Relaxed point defects in BeGeSb2 (I-42d)

Each is one defect in a periodic cell, named by the atoms that it adds and removes. Nearby atoms may have rearranged, and its site needn't be the most stable one. Unless it was free, the lattice is the bulk crystal's, which may come from another functional.

One interstitial C atom (Be12CGe12Sb24, charge +1, atomic moments summing to 0.5 μB), loosely relaxed in HSE06:
49
Lattice="2.9228 -8.7683 -5.872 2.9228 8.7683 -5.872 8.7683 -2.9228 5.872" pbc="T T T"
Sb 6.736 0.863 -9.855
Be 5.839 -2.969 -8.871
Ge 8.787 -0.19 -8.586
Sb 4.709 1.451 -7.671
Sb 4.346 -4.134 -7.399
Sb 7.322 -1.863 -7.234
Ge 5.908 -0.117 -5.873
Ge 11.691 -0.009 -5.868
Be 2.963 2.948 -5.933
Ge 5.775 -5.624 -5.799
Be 8.859 -3.039 -5.83
Be 8.751 2.914 -5.84
Ge 5.819 5.839 -5.837
C 4.456 -6.007 -4.455
Sb 13.188 -4.588 -4.496
Sb 4.207 -1.462 -4.384
Sb 10.078 -1.495 -4.429
Sb 7.448 1.436 -4.387
Sb 4.223 4.317 -4.417
Sb 7.536 -4.358 -4.322
Be 3.378 -5.289 -3.371
Ge 11.683 -3.016 -3.022
Be 8.775 -0.04 -2.979
Be 8.757 -5.89 -2.907
Ge 5.901 -2.86 -2.914
Be 2.917 0.004 -2.908
Ge 5.788 2.855 -2.89
Be 8.747 5.817 -2.925
Sb 10.263 1.224 -1.561
Sb 10.211 -10.408 -1.471
Sb 10.183 -4.52 -1.465
Sb 7.329 4.456 -1.473
Sb 7.28 -7.148 -1.423
Sb 4.447 -4.467 -1.408
Sb 1.453 -1.294 -1.434
Sb 7.291 -1.21 -1.441
Sb 4.25 1.323 -1.345
Be 11.677 -5.763 -0.063
Ge 8.687 2.714 -0.058
Ge 8.731 -2.882 -0.009
Be 5.762 -0.008 0.027
Be 11.483 5.649 -0.049
Sb 10.334 -7.174 1.381
Sb 10.434 -1.492 1.435
Sb 7.106 -4.356 1.463
Sb 4.513 -1.492 1.503
Sb 7.075 1.37 1.508
Ge 8.734 -5.792 2.926
Ge 8.799 -0.02 2.927

One interstitial C atom (Be12CGe12Sb24), loosely relaxed in HSE06:
49
Lattice="2.9228 -8.7683 -5.872 2.9228 8.7683 -5.872 8.7683 -2.9228 5.872" pbc="T T T"
Be 5.853 -2.958 -8.847
Ge 8.952 -0.237 -8.747
Sb 4.566 1.656 -7.508
Sb 4.368 -4.135 -7.345
Sb 7.317 -1.729 -7.296
Be 2.985 2.877 -5.976
Be 8.838 -2.928 -5.857
Ge 5.875 -0.005 -5.896
Be 8.732 2.886 -5.881
Ge 5.821 5.781 -5.875
Ge 5.767 -5.602 -5.667
C 4.315 -6.055 -4.489
Sb 13.182 -4.547 -4.418
Sb 4.224 -1.414 -4.378
Sb 10.093 -1.43 -4.437
Sb 7.445 1.455 -4.362
Sb 4.178 4.319 -4.413
Sb 7.578 -4.275 -4.313
Sb 4.043 -8.064 -4.228
Be 3.186 -5.639 -3.301
Ge 11.707 -2.898 -2.971
Be 8.776 -0.02 -2.96
Ge 11.642 2.913 -2.982
Be 8.783 -5.834 -2.903
Ge 5.876 -2.864 -2.903
Be 2.909 0.026 -2.882
Ge 5.76 2.874 -2.872
Be 8.784 5.733 -2.913
Sb 10.204 -10.415 -1.482
Sb 7.296 -7.14 -1.476
Sb 4.396 -4.561 -1.495
Sb 10.224 -4.48 -1.455
Sb 1.432 -1.333 -1.466
Sb 10.224 1.248 -1.488
Sb 7.29 4.49 -1.452
Sb 7.298 -1.223 -1.441
Sb 4.237 1.329 -1.283
Be 11.443 5.587 -0.109
Ge 8.801 -8.731 -0.019
Be 11.701 -5.741 -0.032
Ge 8.732 -2.888 0.012
Be 5.785 -0.031 0.033
Ge 8.664 2.783 -0.006
Sb 10.397 -7.201 1.396
Sb 7.103 -4.403 1.443
Sb 4.645 -1.64 1.448
Sb 10.42 -1.468 1.453
Sb 7.064 1.383 1.53
Ge 8.798 -0.007 2.951

One interstitial C atom (Be12CGe12Sb24, charge -1, atomic moments summing to 0.5 μB), loosely relaxed in HSE06:
49
Lattice="2.9228 -8.7683 -5.872 2.9228 8.7683 -5.872 8.7683 -2.9228 5.872" pbc="T T T"
Be 5.863 -2.876 -8.887
Ge 8.864 -0.236 -8.656
Sb 4.559 1.696 -7.484
Sb 4.299 -3.952 -7.416
Sb 7.274 -1.736 -7.235
Be 3.013 2.917 -5.953
Ge 5.87 0.046 -5.87
Be 8.729 2.92 -5.887
Ge 5.812 5.84 -5.852
Be 8.851 -2.915 -5.839
Ge 5.647 -5.373 -5.699
Sb 4.659 -8.112 -4.831
C 4.365 -6.074 -4.433
Sb 13.252 -4.41 -4.439
Sb 4.198 -1.355 -4.364
Sb 10.072 -1.406 -4.394
Sb 4.22 4.355 -4.383
Sb 7.531 -4.21 -4.287
Sb 7.418 1.537 -4.343
Be 3.225 -5.726 -3.222
Ge 11.718 -2.857 -2.952
Ge 11.654 2.81 -3.027
Be 8.741 -5.798 -2.902
Ge 5.832 -2.8 -2.872
Be 2.849 0.045 -2.877
Be 8.73 0.038 -2.948
Be 8.806 5.724 -2.922
Ge 5.672 2.823 -2.758
Sb 1.386 -1.415 -1.572
Sb 10.222 -10.41 -1.507
Sb 7.287 -7.144 -1.466
Sb 4.383 -4.5 -1.458
Sb 10.166 -4.41 -1.452
Sb 10.204 1.254 -1.459
Sb 7.292 4.512 -1.47
Sb 7.227 -1.135 -1.416
Sb 3.943 1.279 -1.041
Be 11.533 5.635 -0.154
Ge 8.79 -8.76 -0.029
Be 11.631 -5.67 -0.012
Ge 8.698 -2.8 0.023
Ge 8.706 2.869 0.017
Be 5.711 0.038 0.103
Sb 10.442 -7.27 1.388
Sb 7.135 -4.419 1.442
Sb 4.612 -1.594 1.526
Sb 10.412 -1.404 1.465
Sb 7.067 1.466 1.531
Ge 8.781 0.067 2.958

One interstitial C atom (Be12CGe12Sb24, charge +2), loosely relaxed in HSE06:
49
Lattice="2.9228 -8.7683 -5.872 2.9228 8.7683 -5.872 8.7683 -2.9228 5.872" pbc="T T T"
Be 5.849 -0.014 -11.703
Ge 8.748 0.006 -8.752
Sb 7.249 -1.693 -7.412
Sb 4.461 1.605 -7.422
Sb 4.308 -4.197 -7.25
Be 8.722 -2.898 -5.903
Ge 5.906 -0.006 -5.89
Ge 5.835 -5.787 -5.822
Be 2.918 -2.829 -5.821
Ge 11.656 0.037 -5.825
C 2.399 3.705 -4.761
Sb 4.229 -7.315 -4.384
Sb 13.312 -4.47 -4.447
Sb 7.464 -4.325 -4.365
Sb 10.06 -1.497 -4.415
Sb 4.233 -1.371 -4.371
Sb 7.589 1.479 -4.426
Sb 4.458 4.471 -4.177
Be 2.064 4.959 -3.647
Be 2.955 -5.804 -2.973
Ge 11.704 -2.967 -2.955
Be 8.735 -0.097 -2.986
Be 8.754 -5.767 -2.897
Ge 5.851 -2.85 -2.916
Be 2.989 0.068 -2.885
Be 8.742 5.82 -2.91
Ge 5.956 2.782 -2.845
Sb 10.081 1.408 -1.621
Sb 7.314 -7.11 -1.45
Sb 4.404 -4.54 -1.487
Sb 1.443 -1.235 -1.478
Sb 7.254 4.579 -1.461
Sb 10.227 -4.481 -1.401
Sb 7.28 -1.207 -1.42
Sb 4.367 1.311 -1.355
Sb 10.105 -10.467 -1.337
Be 11.774 0.156 -0.306
Ge 2.974 -2.854 -0.059
Be 5.905 -5.757 -0.004
Ge 8.847 -2.748 0.019
Ge 8.682 2.942 -0.008
Be 5.831 0.026 0.073
Sb 10.414 -7.271 1.471
Sb 7.196 -4.265 1.463
Sb 4.544 -1.444 1.54
Sb 7.096 1.495 1.547
Sb 10.367 -1.243 1.753
Ge 8.791 -5.788 2.893
Ge 8.571 0.034 3.169

One interstitial C atom (Be12CGe12Sb24, charge -2), loosely relaxed in HSE06:
49
Lattice="2.9228 -8.7683 -5.872 2.9228 8.7683 -5.872 8.7683 -2.9228 5.872" pbc="T T T"
Be 5.888 -2.862 -8.91
Ge 8.86 -0.192 -8.665
Sb 4.557 1.705 -7.482
Sb 4.336 -3.921 -7.43
Sb 7.286 -1.722 -7.243
Be 3.007 2.928 -5.959
Ge 5.879 0.049 -5.867
Ge 5.833 5.829 -5.851
Be 8.849 -2.909 -5.847
Ge 5.58 -5.369 -5.666
Sb 4.602 -8.065 -4.82
C 4.217 -6.049 -4.521
Sb 13.257 -4.417 -4.456
Sb 4.207 -1.354 -4.355
Sb 10.069 -1.415 -4.401
Sb 4.238 4.349 -4.385
Sb 7.541 -4.223 -4.303
Sb 7.436 1.544 -4.347
Be 3.22 -5.747 -3.197
Ge 11.651 2.793 -3.084
Be 8.75 -5.795 -2.896
Ge 11.718 -2.864 -2.95
Ge 5.836 -2.832 -2.872
Be 2.839 0.037 -2.871
Be 8.724 0.024 -2.949
Be 8.808 5.751 -2.903
Ge 5.666 2.798 -2.744
Sb 1.39 -1.456 -1.588
Sb 10.251 -10.411 -1.499
Sb 10.198 1.261 -1.474
Sb 7.285 4.521 -1.482
Sb 7.332 -7.134 -1.439
Sb 4.39 -4.544 -1.444
Sb 10.169 -4.42 -1.441
Sb 7.209 -1.138 -1.418
Sb 3.874 1.256 -0.99
Be 11.549 5.594 -0.178
Ge 8.835 -8.763 -0.006
Be 5.848 -5.844 -0.004
Be 11.659 -5.662 -0.017
Ge 8.695 -2.792 0.022
Ge 8.696 2.871 0.008
Be 5.69 0.035 0.11
Sb 10.512 -7.284 1.394
Sb 7.118 -4.385 1.456
Sb 10.413 -1.392 1.467
Sb 7.063 1.459 1.532
Sb 4.607 -1.591 1.551
Ge 8.793 0.087 2.973
